Relaxed structures: In0.5Ga0.5As0.5625P0.4375/Al0.875Ga0.125As on GaAs(001)

Each layer is strained to the substrate's lattice, and an alloy is one quasirandom cell.

A superlattice of the two layers (Al21As37Ga13In14P11), relaxed in r2SCAN:
96
Lattice="7.9917 0 0 0 7.9917 0 0 0 34.7257" pbc="T T T"
In 0.027 7.971 0.71
Ga 3.968 7.971 0.688
In 0.076 4.034 0.751
In 3.939 4.015 0.766
As 5.886 7.978 2.159
As 6.011 3.997 2.281
As 2.107 7.897 2.257
P 2.001 4.105 2.376
In 2.006 2.013 3.777
In 5.988 1.954 3.824
Ga 2.036 5.986 3.792
In 5.962 6.024 3.85
P 0.124 6.076 5.183
P 0.015 1.905 5.308
P 3.877 5.977 5.297
As 3.982 2.027 5.445
Ga 0.054 7.949 6.607
In 0.033 4.027 6.695
Ga 3.952 7.907 6.668
Ga 3.954 4.097 6.762
As 6.013 7.873 7.978
P 5.898 4.118 8.087
As 1.988 7.973 8.101
P 2.088 4.011 8.198
Ga 2.041 2.012 9.481
In 5.948 2.01 9.482
Ga 1.983 5.975 9.518
Ga 6.007 5.979 9.507
P 0.002 5.968 10.794
As 0.109 2.031 10.916
As 3.99 6.07 10.926
As 3.881 1.911 11.056
In 0.037 7.909 12.392
In 3.921 4.037 12.538
In 0.084 4.092 12.471
Ga 3.946 7.939 12.484
As 5.92 7.963 13.885
As 6.022 4.008 14.006
As 2.057 7.855 14.024
P 1.978 4.133 14.135
In 1.962 2.013 15.487
In 6.029 1.956 15.535
Ga 2.008 5.974 15.592
In 5.981 6.019 15.595
P 0.099 6.008 17.015
P 3.896 5.994 17.037
P 0.015 1.982 17.092
As 3.981 1.992 17.098
Al 0.019 4.01 18.334
Ga 3.977 4.052 18.405
Al 3.965 7.932 18.407
Al 0.031 7.974 18.363
As 1.976 4.003 19.806
As 6.014 4.021 19.764
As 1.986 7.981 19.823
As 6.004 7.963 19.76
Al 1.997 2 21.205
Al 5.994 1.995 21.154
Al 1.987 5.989 21.223
Al 6.004 5.994 21.203
As 4.009 1.998 22.595
As 7.977 1.999 22.597
As 4.001 5.992 22.609
As 7.986 5.992 22.629
Al 3.999 0.001 24.015
Al 7.988 0.006 24.02
Al 4 3.994 24.015
Al 7.986 3.99 24.02
As 1.997 0.004 25.426
As 5.994 0.005 25.431
As 1.998 3.993 25.422
As 5.993 3.993 25.428
Al 1.994 2.001 26.838
Al 5.997 2.003 26.84
Al 1.992 5.991 26.833
Ga 5.996 5.992 26.841
As 3.997 1.996 28.233
As 3.994 5.999 28.241
As 7.99 2.007 28.254
As 0 5.988 28.261
Al 4.006 0.008 29.649
Ga 3.999 3.993 29.641
Al 7.983 0.006 29.656
Al 7.986 3.993 29.683
As 2.004 0.006 31.039
As 5.989 0.015 31.076
As 2.018 3.994 31.071
As 5.971 3.987 31.09
Al 2.018 1.984 32.47
Al 5.971 1.995 32.522
Al 2.023 6.011 32.452
Al 5.969 6.003 32.476
As 0.025 2.019 33.849
As 0.011 5.986 33.793
As 3.967 1.925 33.94
As 3.985 6.066 33.899
